Relaxed structures from a DFT study of an O vacancy holding one H in amorphous In-Ga oxide (In:Ga = 2:1)

They can include metastable forms and reference structures, such as a clean host or a free molecule. Learned potentials proposed many of the starting structures, and made any amorphous part.

A periodic cell (Ga24HIn48O107, charge +1), relaxed in r2SCAN:
180
Lattice="13.1454 0 0 0 13.1454 0 0 0 13.1454" pbc="T T T"
In 7.568 0.798 0.133
Ga 4.776 2.723 0.062
Ga 10.761 2.603 0.167
O 11.882 6.015 0.326
O 4.665 6.556 0.406
O 9.661 8.19 0.527
O 3.292 11.713 0.483
In 12.031 12.686 0.598
O 11.294 10.671 0.696
O 9.041 12.621 0.711
O 7.028 5.163 0.793
O 2.284 8.655 0.758
O 5.862 12.791 0.766
O 1.499 5.714 0.911
O 0.613 0.89 1.013
O 3.734 1.251 0.974
O 9.073 2.135 0.998
O 6.332 2.325 1.034
O 7.133 9.925 0.989
In 9.162 10.546 0.967
In 7.964 7.038 1.123
O 3.837 3.962 1.279
In 13.046 4.499 1.428
In 5.364 11.012 1.666
O 0.946 10.896 1.758
In 10.928 6.967 1.89
Ga 12.494 9.876 1.918
In 2.297 12.981 1.888
O 11.469 3.068 1.952
In 7.869 3.639 2.006
O 12.825 8.045 2.075
In 5.271 5.566 2.198
O 9.243 5.591 2.444
O 4.365 9.373 2.449
In 5.309 1.026 2.512
O 11.46 0.027 2.595
In 9.269 0.576 2.571
In 2.321 9.523 2.721
O 6.702 7.157 2.751
In 12.902 1.658 2.88
O 1.13 3.383 2.941
Ga 2.931 3.704 2.854
O 9.341 11.308 2.979
O 12.17 5.58 3.171
O 4.047 12.406 3.154
O 6.244 4.053 3.255
O 7.161 0.672 3.412
O 9.977 8.116 3.356
O 8.991 2.747 3.612
O 11.919 10.239 3.644
In 10.576 4.091 3.73
O 3.713 5.214 3.686
Ga 0.281 6.892 3.739
O 1.386 0.454 3.752
O 3.949 2.337 3.766
O 6.146 10.883 3.806
O 1.858 7.92 3.919
In 5.784 8.679 3.858
Ga 10.922 11.816 4.039
In 8.574 6.837 4.319
In 8.11 10.811 4.538
O 12.021 2.609 4.594
O 1.672 10.68 4.557
O 9.679 0.186 4.67
Ga 10.893 8.973 4.73
Ga 4.442 11.332 4.726
O 1.269 5.684 4.864
O 7.642 8.755 4.926
In 5.185 3.853 4.999
Ga 0.829 12.259 4.967
In 7.994 1.594 5.12
Ga 2.97 6.545 5.093
O 4.671 7.469 5.095
O 12.433 7.813 5.123
In 0.382 3.899 5.349
O 9.845 5.29 5.339
O 12.191 12.484 5.338
In 3.07 1.264 5.365
O 7.142 5.835 5.428
O 10.084 10.59 5.464
In 0.998 9.072 5.76
In 11.133 1.119 5.966
O 4.239 12.694 6.03
O 6.843 3.095 6.088
O 9.909 7.952 6.101
O 1.853 2.812 6.3
O 4.147 5.311 6.317
H 6.426 10.203 6.319
Ga 5.75 6.508 6.429
O 1.647 13.093 6.439
In 11.329 6.481 6.511
O 4.452 2.398 6.569
O 9.539 2.45 6.619
O 2.436 7.777 6.557
O 7.194 10.746 6.569
In 8.252 4.505 6.759
O 12.315 4.731 6.812
O 7.349 0.599 6.938
In 4.01 9.172 6.97
O 12.597 9.917 7.033
O 6.059 8.221 7.234
In 8.328 8.836 7.168
O 12.355 1.946 7.412
In 10.935 11.154 7.364
O 2.118 10.443 7.463
Ga 3.07 12.081 7.46
In 3.206 3.964 7.636
Ga 6.011 2.147 7.708
O 10.294 13.098 7.694
O 6.524 5.472 7.877
In 6.321 12.186 7.871
Ga 8.898 1.275 8.012
In 1.016 1.362 8.015
In 11.278 3.537 8.228
O 4.576 11.108 8.197
O 9.534 4.766 8.42
O 9.395 10.213 8.422
Ga 0.629 10.042 8.498
O 11.245 6.932 8.574
O 7.597 2.526 8.686
O 2.568 0.09 8.857
O 2.15 5.387 8.931
O 8.243 7.592 8.873
O 5.41 0.746 8.966
O 4.83 3.341 8.964
O 2.103 2.788 9.077
O 3.972 8.538 9.071
Ga 9.566 6.415 9.257
In 6.14 7.769 9.29
O 0.701 8.374 9.254
O 10.079 2.022 9.427
Ga 5.924 4.724 9.435
O 12.901 11.282 9.493
O 7.607 12.25 9.559
In 2.476 7.275 9.662
O 12.462 3.989 9.883
Ga 12.299 7.594 9.93
Ga 1.132 4.241 9.973
Ga 8.892 10.974 10.04
In 3.701 1.743 10.078
O 6.409 9.661 10.079
O 0.079 1.032 10.187
O 5.173 6.247 10.269
In 4.377 10.379 10.266
In 11.198 0.56 10.358
Ga 6.369 0.246 10.541
In 1.341 12.442 10.457
In 8.554 3.031 10.567
O 7.282 4.612 10.66
O 10.428 11.841 10.703
O 11.065 8.727 10.759
O 2.385 10.666 10.8
O 13.115 6.375 11.047
O 9.905 6.375 11.063
O 7.762 1.201 11.305
O 5.196 12.102 11.275
In 11.945 10.487 11.382
O 2.508 0.692 11.623
O 1.845 3.678 11.59
In 11.55 4.995 11.595
O 8.788 9.9 11.636
O 5.04 1.465 11.727
O 2.616 7.034 11.757
Ga 9.552 8.091 11.752
O 9.971 3.648 11.988
O 4.701 4.119 11.984
In 6.171 5.674 12.099
In 6.74 9.444 12.126
In 0.747 1.902 12.159
O 7.472 7.451 12.216
O 0.159 11.937 12.22
O 4.656 9.389 12.278
O 0.099 9.195 12.426
O 11.354 1.025 12.464
Ga 4.212 13.081 12.633
In 2.978 5.081 12.708
O 12.557 3.401 12.799
In 1.74 10.453 12.816
In 0.565 7.288 13.002
Ga 3.726 8.011 12.978

A periodic cell (Ga24HIn48O107, charge +1), relaxed in HSE06:
180
Lattice="13.1454 0 0 0 13.1454 0 0 0 13.1454" pbc="T T T"
Ga 4.766 2.727 0.069
In 7.54 0.818 0.152
Ga 10.751 2.604 0.18
O 11.871 6.003 0.324
O 4.646 6.543 0.4
O 9.651 8.17 0.529
O 3.273 11.733 0.494
In 12.067 12.685 0.614
O 11.274 10.692 0.706
O 7.013 5.145 0.803
O 2.302 8.659 0.75
O 8.98 12.642 0.755
O 5.843 12.796 0.778
O 1.476 5.718 0.871
O 0.625 0.894 1.011
O 3.732 1.255 0.99
O 9.052 2.159 1.011
O 7.138 9.971 0.962
In 9.152 10.582 0.985
O 6.312 2.326 1.052
In 7.968 7.001 1.124
O 3.825 3.962 1.275
In 13.041 4.502 1.417
In 5.385 11.023 1.69
O 0.938 10.872 1.762
In 10.924 6.965 1.884
Ga 12.48 9.87 1.908
In 2.313 12.998 1.896
O 11.469 3.074 1.955
In 7.838 3.634 2.032
O 12.802 8.043 2.074
In 5.254 5.578 2.196
O 9.232 5.614 2.441
In 5.301 1.022 2.52
O 4.354 9.427 2.498
O 11.46 0.044 2.581
In 9.269 0.604 2.569
O 6.678 7.178 2.719
In 2.31 9.512 2.714
Ga 2.928 3.701 2.85
In 12.91 1.67 2.875
O 1.131 3.381 2.894
O 9.334 11.306 2.993
O 12.165 5.584 3.157
O 4.065 12.414 3.169
O 6.224 4.085 3.269
O 7.16 0.726 3.408
O 9.985 8.106 3.361
O 8.987 2.784 3.622
O 11.902 10.245 3.63
O 1.386 0.453 3.737
In 10.587 4.093 3.727
O 3.694 5.216 3.669
Ga 0.266 6.891 3.743
O 3.939 2.339 3.78
O 6.164 10.879 3.815
O 1.842 7.914 3.901
In 5.777 8.671 3.866
Ga 10.921 11.83 4.022
In 8.589 6.838 4.313
In 8.117 10.772 4.536
O 9.694 0.223 4.641
O 12.046 2.626 4.595
O 1.648 10.677 4.554
Ga 10.897 8.978 4.718
Ga 4.456 11.323 4.737
O 1.258 5.679 4.861
O 7.636 8.741 4.925
In 5.182 3.833 5.003
Ga 0.834 12.268 4.962
In 8.007 1.598 5.12
Ga 2.968 6.542 5.07
O 4.683 7.427 5.066
O 12.434 7.82 5.133
O 9.862 5.298 5.326
O 12.194 12.505 5.305
In 3.078 1.269 5.382
In 0.382 3.907 5.391
O 7.178 5.854 5.437
O 10.085 10.596 5.45
In 0.996 9.08 5.753
In 11.148 1.125 5.957
O 4.218 12.692 6.029
O 6.858 3.092 6.083
O 9.915 7.964 6.097
O 1.865 2.824 6.312
O 4.153 5.287 6.302
H 6.428 10.202 6.321
Ga 5.754 6.491 6.415
O 1.645 13.112 6.433
In 11.319 6.484 6.51
O 2.447 7.799 6.519
O 4.468 2.394 6.571
O 9.549 2.444 6.612
O 7.201 10.73 6.575
In 8.261 4.509 6.741
O 12.3 4.739 6.822
O 7.341 0.596 6.936
In 4.011 9.187 6.96
O 12.603 9.955 7.033
O 6.035 8.198 7.228
In 8.328 8.819 7.163
In 10.909 11.146 7.34
O 12.363 1.947 7.417
O 2.123 10.451 7.468
Ga 3.072 12.083 7.466
In 3.232 3.958 7.644
O 10.278 13.084 7.625
Ga 6.031 2.134 7.706
O 6.525 5.434 7.852
In 6.337 12.175 7.877
Ga 8.916 1.267 7.995
In 1.022 1.367 8.018
In 11.282 3.532 8.236
O 4.583 11.125 8.214
O 9.548 4.773 8.39
O 9.396 10.202 8.412
Ga 0.633 10.047 8.493
O 11.232 6.951 8.562
O 7.615 2.495 8.69
O 8.223 7.567 8.839
O 2.549 0.09 8.856
O 2.163 5.383 8.932
O 5.422 0.741 8.974
O 4.843 3.332 8.964
O 2.12 2.779 9.079
O 3.955 8.54 9.063
Ga 9.562 6.415 9.245
O 0.696 8.37 9.239
In 6.124 7.775 9.277
O 10.09 1.991 9.43
Ga 5.95 4.712 9.427
O 12.948 11.27 9.529
O 7.604 12.221 9.567
In 2.466 7.277 9.65
O 12.471 4.011 9.873
Ga 12.291 7.596 9.917
Ga 1.145 4.231 9.964
Ga 8.911 10.961 10.037
In 3.721 1.728 10.073
O 6.388 9.636 10.097
O 0.071 1.033 10.237
O 5.219 6.237 10.259
In 4.38 10.377 10.279
In 11.198 0.577 10.435
Ga 6.373 0.222 10.544
In 1.351 12.449 10.479
In 8.552 2.992 10.572
O 7.28 4.563 10.674
O 10.451 11.835 10.681
O 11.087 8.739 10.768
O 2.407 10.689 10.837
O 9.913 6.39 11.047
O 13.087 6.391 11.052
O 7.746 1.182 11.325
O 5.185 12.109 11.279
In 11.971 10.493 11.375
O 2.514 0.708 11.617
O 1.834 3.697 11.592
In 11.553 4.987 11.596
O 8.784 9.872 11.611
O 5.028 1.47 11.74
O 2.616 7.03 11.734
Ga 9.585 8.096 11.764
O 9.989 3.624 11.962
O 4.693 4.124 11.996
In 6.175 5.651 12.1
In 6.748 9.407 12.131
In 0.78 1.919 12.17
O 7.452 7.423 12.247
O 0.162 11.933 12.233
O 4.67 9.372 12.278
O 11.297 0.998 12.516
O 0.096 9.204 12.458
Ga 4.213 13.083 12.644
In 2.977 5.088 12.707
O 12.554 3.381 12.802
In 1.743 10.454 12.832
In 0.552 7.289 12.986
Ga 3.722 8.001 12.954
